Relaxed surfaces of Zr33C30Au11Pd (P3)

Miller indices refer to the conventional cell with roughly a = 5.8 Å, c = 36.7 Å. A slab's termination, or an adsorbate's site, needn't be the most stable one. Unless it was free, the lattice is the bulk crystal's, which may come from another functional.

A (0001) slab with H added as an adsorbate (11 Au, 30 C, 1 H, 1 Pd and 33 Zr atoms), relaxed in RPBE with the first 67 atoms held:
76
Lattice="5.8212 0 0 -2.9106 5.0413 0 0 0 49.9168" pbc="T T F"
Au 2.911 1.68 6.235
Au 0.074 1.68 6.641
Au -1.492 4.137 6.641
Au 1.418 4.265 6.641
Zr 2.911 1.68 9.018
Zr 0 0 9.067
Zr 0 3.361 9.067
C 1.946 0.012 10.196
C 4.838 1.68 10.196
C 1.948 3.35 10.196
Zr 3.88 0.002 11.698
Zr 0.972 1.68 11.698
Zr 3.88 3.36 11.698
C 0 0 12.987
C 2.911 1.68 12.989
C 0 3.361 12.986
Zr 1.941 0.001 14.378
Zr 4.85 1.68 14.378
Zr 1.941 3.36 14.378
C 3.881 0 15.725
C 0.97 1.68 15.725
C -1.94 3.361 15.725
Zr 0 0 17.083
Zr 2.911 1.68 17.084
Zr 0 3.361 17.083
C 1.94 0 18.45
C -0.97 1.68 18.45
C 1.94 3.361 18.45
Zr 3.881 0 19.802
Zr 0.97 1.68 19.802
Zr -1.94 3.361 19.802
C 0 0 21.169
C 2.911 1.68 21.169
C 0 3.361 21.169
Zr 1.94 0 22.528
Zr -0.97 1.68 22.528
Zr 1.94 3.361 22.528
C 3.881 0 23.887
C 0.97 1.68 23.887
C -1.94 3.361 23.887
Zr 0 0 25.254
Zr 2.911 1.68 25.254
Zr 0 3.361 25.253
C 1.94 0 26.607
C -0.97 1.68 26.607
C 1.941 3.361 26.607
Zr 0.97 1.681 27.973
Zr -1.94 3.361 27.973
Zr 0.97 5.041 27.973
C 0 0 29.332
C 2.911 1.68 29.332
C 0 3.361 29.33
Zr 1.94 0.001 30.678
Zr 4.851 1.68 30.678
Zr 1.941 3.361 30.678
C 0.969 1.682 32.069
C -1.938 3.361 32.069
C 0.969 5.039 32.069
Zr 0 3.361 33.347
Zr 0 0 33.364
Zr 2.911 1.68 33.365
C 1.94 0.001 34.859
C 4.85 1.68 34.859
C 1.942 3.361 34.859
Zr 0.951 1.71 36.015
Zr -1.905 3.363 36.015
Zr 0.954 5.01 36.015
Au 0.333 3.321 38.298
Au 2.001 0.752 38.482
Au 4.944 0.79 38.501
Au 3.196 3.266 38.76
Pd -2.407 5.026 41.032
Au 0.501 5.001 41.049
Au -1.012 2.527 41.153
Au 1.963 2.509 41.269
H 0.458 1.552 41.872

A (0001) slab with H added as an adsorbate (11 Au, 30 C, 1 H, 1 Pd and 33 Zr atoms), relaxed in RPBE with the first 67 atoms held:
76
Lattice="5.8212 0 0 -2.9106 5.0413 0 0 0 49.9168" pbc="T T F"
Au 2.911 1.68 6.235
Au 0.074 1.68 6.641
Au -1.492 4.137 6.641
Au 1.418 4.265 6.641
Zr 2.911 1.68 9.018
Zr 0 0 9.067
Zr 0 3.361 9.067
C 1.946 0.012 10.196
C 4.838 1.68 10.196
C 1.948 3.35 10.196
Zr 3.88 0.002 11.698
Zr 0.972 1.68 11.698
Zr 3.88 3.36 11.698
C 0 0 12.987
C 2.911 1.68 12.989
C 0 3.361 12.986
Zr 1.941 0.001 14.378
Zr 4.85 1.68 14.378
Zr 1.941 3.36 14.378
C 3.881 0 15.725
C 0.97 1.68 15.725
C -1.94 3.361 15.725
Zr 0 0 17.083
Zr 2.911 1.68 17.084
Zr 0 3.361 17.083
C 1.94 0 18.45
C -0.97 1.68 18.45
C 1.94 3.361 18.45
Zr 3.881 0 19.802
Zr 0.97 1.68 19.802
Zr -1.94 3.361 19.802
C 0 0 21.169
C 2.911 1.68 21.169
C 0 3.361 21.169
Zr 1.94 0 22.528
Zr -0.97 1.68 22.528
Zr 1.94 3.361 22.528
C 3.881 0 23.887
C 0.97 1.68 23.887
C -1.94 3.361 23.887
Zr 0 0 25.254
Zr 2.911 1.68 25.254
Zr 0 3.361 25.253
C 1.94 0 26.607
C -0.97 1.68 26.607
C 1.941 3.361 26.607
Zr 0.97 1.681 27.973
Zr -1.94 3.361 27.973
Zr 0.97 5.041 27.973
C 0 0 29.332
C 2.911 1.68 29.332
C 0 3.361 29.33
Zr 1.94 0.001 30.678
Zr 4.851 1.68 30.678
Zr 1.941 3.361 30.678
C 0.969 1.682 32.069
C -1.938 3.361 32.069
C 0.969 5.039 32.069
Zr 0 3.361 33.347
Zr 0 0 33.364
Zr 2.911 1.68 33.365
C 1.94 0.001 34.859
C 4.85 1.68 34.859
C 1.942 3.361 34.859
Zr 0.951 1.71 36.015
Zr -1.905 3.363 36.015
Zr 0.954 5.01 36.015
Au 0.098 3.408 38.267
Au 4.597 0.977 38.523
Au 1.677 0.796 38.603
Au 2.892 3.402 38.645
Pd 0.089 0.046 41.037
Au 1.514 2.558 41.132
Au 2.962 0.012 41.192
Au -1.377 2.626 41.162
H 4.557 0.843 41.821

A (0001) slab with H added as an adsorbate (11 Au, 30 C, 1 H, 1 Pd and 33 Zr atoms), relaxed in RPBE with the first 68 atoms held:
76
Lattice="5.8212 0 0 -2.9106 5.0413 0 0 0 49.9168" pbc="T T F"
Au -1.457 2.546 6.278
Au 1.434 2.507 6.278
Au 0.023 5.03 6.278
Pd 0 0 6.407
Au 1.519 0.727 8.81
Au 4.432 0.952 8.81
Au 2.781 3.362 8.81
Au 0 3.361 9.156
Zr 0.951 1.71 11.402
Zr -1.905 3.363 11.402
Zr 0.954 5.01 11.402
C 1.94 0.001 12.557
C 4.85 1.68 12.557
C 1.942 3.361 12.557
Zr 0 0 14.052
Zr 2.911 1.68 14.052
Zr 0 3.361 14.07
C 0.969 1.682 15.348
C -1.938 3.361 15.348
C 0.969 5.039 15.348
Zr 1.94 0.001 16.739
Zr 4.851 1.68 16.739
Zr 1.941 3.361 16.739
C 0 0 18.085
C 2.911 1.68 18.084
C 0 3.361 18.087
Zr 0.97 1.681 19.444
Zr -1.94 3.361 19.444
Zr 0.97 5.041 19.444
C 1.94 0 20.81
C -0.97 1.68 20.81
C 1.941 3.361 20.81
Zr 0 0 22.163
Zr 2.911 1.68 22.163
Zr 0 3.361 22.163
C 3.881 0 23.53
C 0.97 1.68 23.53
C -1.94 3.361 23.53
Zr 1.94 0 24.889
Zr -0.97 1.68 24.889
Zr 1.94 3.361 24.889
C 0 0 26.248
C 2.911 1.68 26.247
C 0 3.361 26.248
Zr 3.881 0 27.614
Zr 0.97 1.68 27.614
Zr -1.94 3.361 27.614
C 1.94 0 28.967
C -0.97 1.68 28.967
C 1.94 3.361 28.967
Zr 0 0 30.334
Zr 2.911 1.68 30.333
Zr 0 3.361 30.334
C 3.881 0 31.692
C 0.97 1.68 31.692
C -1.94 3.361 31.692
Zr 1.941 0.001 33.039
Zr 4.85 1.68 33.039
Zr 1.941 3.36 33.039
C 0 0 34.43
C 2.911 1.68 34.428
C 0 3.361 34.431
Zr 3.88 0.002 35.719
Zr 0.972 1.68 35.719
Zr 3.88 3.36 35.719
C 1.946 0.012 37.221
C 4.838 1.68 37.221
C 1.948 3.35 37.221
Zr 0.001 0 38.361
Zr 2.911 1.681 38.425
Zr 0 3.36 38.36
Au 0.825 1.68 40.564
Au -1.865 3.486 40.563
Au 1.043 4.915 40.568
Au 2.908 1.692 42.435
H 2.878 1.724 44.023

A (0001) slab (11 Au, 30 C, 1 Pd and 33 Zr atoms), relaxed in RPBE with the first 67 atoms held:
75
Lattice="5.8212 0 0 -2.9106 5.0413 0 0 0 49.9168" pbc="T T F"
Au 2.911 1.68 6.235
Au 0.074 1.68 6.641
Au -1.492 4.137 6.641
Au 1.418 4.265 6.641
Zr 2.911 1.68 9.018
Zr 0 0 9.067
Zr 0 3.361 9.067
C 1.946 0.012 10.196
C 4.838 1.68 10.196
C 1.948 3.35 10.196
Zr 3.88 0.002 11.698
Zr 0.972 1.68 11.698
Zr 3.88 3.36 11.698
C 0 0 12.987
C 2.911 1.68 12.989
C 0 3.361 12.986
Zr 1.941 0.001 14.378
Zr 4.85 1.68 14.378
Zr 1.941 3.36 14.378
C 3.881 0 15.725
C 0.97 1.68 15.725
C -1.94 3.361 15.725
Zr 0 0 17.083
Zr 2.911 1.68 17.084
Zr 0 3.361 17.083
C 1.94 0 18.45
C -0.97 1.68 18.45
C 1.94 3.361 18.45
Zr 3.881 0 19.802
Zr 0.97 1.68 19.802
Zr -1.94 3.361 19.802
C 0 0 21.169
C 2.911 1.68 21.169
C 0 3.361 21.169
Zr 1.94 0 22.528
Zr -0.97 1.68 22.528
Zr 1.94 3.361 22.528
C 3.881 0 23.887
C 0.97 1.68 23.887
C -1.94 3.361 23.887
Zr 0 0 25.254
Zr 2.911 1.68 25.254
Zr 0 3.361 25.253
C 1.94 0 26.607
C -0.97 1.68 26.607
C 1.941 3.361 26.607
Zr 0.97 1.681 27.973
Zr -1.94 3.361 27.973
Zr 0.97 5.041 27.973
C 0 0 29.332
C 2.911 1.68 29.332
C 0 3.361 29.33
Zr 1.94 0.001 30.678
Zr 4.851 1.68 30.678
Zr 1.941 3.361 30.678
C 0.969 1.682 32.069
C -1.938 3.361 32.069
C 0.969 5.039 32.069
Zr 0 3.361 33.347
Zr 0 0 33.364
Zr 2.911 1.68 33.365
C 1.94 0.001 34.859
C 4.85 1.68 34.859
C 1.942 3.361 34.859
Zr 0.951 1.71 36.015
Zr -1.905 3.363 36.015
Zr 0.954 5.01 36.015
Au -0.006 3.368 38.246
Au 1.509 0.734 38.612
Au 4.413 0.968 38.609
Au 2.77 3.378 38.605
Pd 5.807 0.019 40.991
Au 2.922 0.008 41.131
Au 1.42 2.523 41.121
Au -1.472 2.566 41.125

A (0001) slab with OH added as an adsorbate (11 Au, 30 C, 1 H, 1 O, 1 Pd and 33 Zr atoms), relaxed in RPBE with the first 68 atoms held:
77
Lattice="5.8212 0 0 -2.9106 5.0413 0 0 0 49.9168" pbc="T T F"
Au -1.457 2.546 6.278
Au 1.434 2.507 6.278
Au 0.023 5.03 6.278
Pd 0 0 6.407
Au 1.519 0.727 8.81
Au 4.432 0.952 8.81
Au 2.781 3.362 8.81
Au 0 3.361 9.156
Zr 0.951 1.71 11.402
Zr -1.905 3.363 11.402
Zr 0.954 5.01 11.402
C 1.94 0.001 12.557
C 4.85 1.68 12.557
C 1.942 3.361 12.557
Zr 0 0 14.052
Zr 2.911 1.68 14.052
Zr 0 3.361 14.07
C 0.969 1.682 15.348
C -1.938 3.361 15.348
C 0.969 5.039 15.348
Zr 1.94 0.001 16.739
Zr 4.851 1.68 16.739
Zr 1.941 3.361 16.739
C 0 0 18.085
C 2.911 1.68 18.084
C 0 3.361 18.087
Zr 0.97 1.681 19.444
Zr -1.94 3.361 19.444
Zr 0.97 5.041 19.444
C 1.94 0 20.81
C -0.97 1.68 20.81
C 1.941 3.361 20.81
Zr 0 0 22.163
Zr 2.911 1.68 22.163
Zr 0 3.361 22.163
C 3.881 0 23.53
C 0.97 1.68 23.53
C -1.94 3.361 23.53
Zr 1.94 0 24.889
Zr -0.97 1.68 24.889
Zr 1.94 3.361 24.889
C 0 0 26.248
C 2.911 1.68 26.247
C 0 3.361 26.248
Zr 3.881 0 27.614
Zr 0.97 1.68 27.614
Zr -1.94 3.361 27.614
C 1.94 0 28.967
C -0.97 1.68 28.967
C 1.94 3.361 28.967
Zr 0 0 30.334
Zr 2.911 1.68 30.333
Zr 0 3.361 30.334
C 3.881 0 31.692
C 0.97 1.68 31.692
C -1.94 3.361 31.692
Zr 1.941 0.001 33.039
Zr 4.85 1.68 33.039
Zr 1.941 3.36 33.039
C 0 0 34.43
C 2.911 1.68 34.428
C 0 3.361 34.431
Zr 3.88 0.002 35.719
Zr 0.972 1.68 35.719
Zr 3.88 3.36 35.719
C 1.946 0.012 37.221
C 4.838 1.68 37.221
C 1.948 3.35 37.221
Zr 0.017 0.026 38.346
Zr 0.016 3.334 38.348
Zr 2.879 1.681 38.442
Au 0.514 1.672 40.667
Au -1.233 4.157 40.71
Au 1.679 4.223 40.71
Au 3.521 1.677 41.316
O 1.869 1.471 42.793
H 1.811 2.301 43.299

A (0001) slab with OH added as an adsorbate (11 Au, 30 C, 1 H, 1 O, 1 Pd and 33 Zr atoms), relaxed in RPBE with the first 68 atoms held:
77
Lattice="5.8212 0 0 -2.9106 5.0413 0 0 0 49.9168" pbc="T T F"
Au -1.457 2.546 6.278
Au 1.434 2.507 6.278
Au 0.023 5.03 6.278
Pd 0 0 6.407
Au 1.519 0.727 8.81
Au 4.432 0.952 8.81
Au 2.781 3.362 8.81
Au 0 3.361 9.156
Zr 0.951 1.71 11.402
Zr -1.905 3.363 11.402
Zr 0.954 5.01 11.402
C 1.94 0.001 12.557
C 4.85 1.68 12.557
C 1.942 3.361 12.557
Zr 0 0 14.052
Zr 2.911 1.68 14.052
Zr 0 3.361 14.07
C 0.969 1.682 15.348
C -1.938 3.361 15.348
C 0.969 5.039 15.348
Zr 1.94 0.001 16.739
Zr 4.851 1.68 16.739
Zr 1.941 3.361 16.739
C 0 0 18.085
C 2.911 1.68 18.084
C 0 3.361 18.087
Zr 0.97 1.681 19.444
Zr -1.94 3.361 19.444
Zr 0.97 5.041 19.444
C 1.94 0 20.81
C -0.97 1.68 20.81
C 1.941 3.361 20.81
Zr 0 0 22.163
Zr 2.911 1.68 22.163
Zr 0 3.361 22.163
C 3.881 0 23.53
C 0.97 1.68 23.53
C -1.94 3.361 23.53
Zr 1.94 0 24.889
Zr -0.97 1.68 24.889
Zr 1.94 3.361 24.889
C 0 0 26.248
C 2.911 1.68 26.247
C 0 3.361 26.248
Zr 3.881 0 27.614
Zr 0.97 1.68 27.614
Zr -1.94 3.361 27.614
C 1.94 0 28.967
C -0.97 1.68 28.967
C 1.94 3.361 28.967
Zr 0 0 30.334
Zr 2.911 1.68 30.333
Zr 0 3.361 30.334
C 3.881 0 31.692
C 0.97 1.68 31.692
C -1.94 3.361 31.692
Zr 1.941 0.001 33.039
Zr 4.85 1.68 33.039
Zr 1.941 3.36 33.039
C 0 0 34.43
C 2.911 1.68 34.428
C 0 3.361 34.431
Zr 3.88 0.002 35.719
Zr 0.972 1.68 35.719
Zr 3.88 3.36 35.719
C 1.946 0.012 37.221
C 4.838 1.68 37.221
C 1.948 3.35 37.221
Zr 2.939 1.71 38.372
Zr -0.047 3.361 38.36
Zr 2.93 4.999 38.402
Au 3.742 3.383 40.666
Au 2.024 0.832 40.86
Au 4.971 0.952 40.904
Au 0.932 3.452 40.935
O -1.378 2.465 42.72
H 3.685 2.19 43.264

A (0001) slab (11 Au, 30 C, 1 Pd and 33 Zr atoms), relaxed in RPBE with the first 68 atoms held:
75
Lattice="5.8212 0 0 -2.9106 5.0413 0 0 0 49.9168" pbc="T T F"
Au -1.457 2.546 6.278
Au 1.434 2.507 6.278
Au 0.023 5.03 6.278
Pd 0 0 6.407
Au 1.519 0.727 8.81
Au 4.432 0.952 8.81
Au 2.781 3.362 8.81
Au 0 3.361 9.156
Zr 0.951 1.71 11.402
Zr -1.905 3.363 11.402
Zr 0.954 5.01 11.402
C 1.94 0.001 12.557
C 4.85 1.68 12.557
C 1.942 3.361 12.557
Zr 0 0 14.052
Zr 2.911 1.68 14.052
Zr 0 3.361 14.07
C 0.969 1.682 15.348
C -1.938 3.361 15.348
C 0.969 5.039 15.348
Zr 1.94 0.001 16.739
Zr 4.851 1.68 16.739
Zr 1.941 3.361 16.739
C 0 0 18.085
C 2.911 1.68 18.084
C 0 3.361 18.087
Zr 0.97 1.681 19.444
Zr -1.94 3.361 19.444
Zr 0.97 5.041 19.444
C 1.94 0 20.81
C -0.97 1.68 20.81
C 1.941 3.361 20.81
Zr 0 0 22.163
Zr 2.911 1.68 22.163
Zr 0 3.361 22.163
C 3.881 0 23.53
C 0.97 1.68 23.53
C -1.94 3.361 23.53
Zr 1.94 0 24.889
Zr -0.97 1.68 24.889
Zr 1.94 3.361 24.889
C 0 0 26.248
C 2.911 1.68 26.247
C 0 3.361 26.248
Zr 3.881 0 27.614
Zr 0.97 1.68 27.614
Zr -1.94 3.361 27.614
C 1.94 0 28.967
C -0.97 1.68 28.967
C 1.94 3.361 28.967
Zr 0 0 30.334
Zr 2.911 1.68 30.333
Zr 0 3.361 30.334
C 3.881 0 31.692
C 0.97 1.68 31.692
C -1.94 3.361 31.692
Zr 1.941 0.001 33.039
Zr 4.85 1.68 33.039
Zr 1.941 3.36 33.039
C 0 0 34.43
C 2.911 1.68 34.428
C 0 3.361 34.431
Zr 3.88 0.002 35.719
Zr 0.972 1.68 35.719
Zr 3.88 3.36 35.719
C 1.946 0.012 37.221
C 4.838 1.68 37.221
C 1.948 3.35 37.221
Zr 0.015 0.024 38.366
Zr 2.88 1.68 38.375
Zr 0.015 3.337 38.365
Au 0.932 1.684 40.583
Au -0.594 4.303 40.948
Au 3.959 1.685 40.979
Au 2.316 4.107 40.951
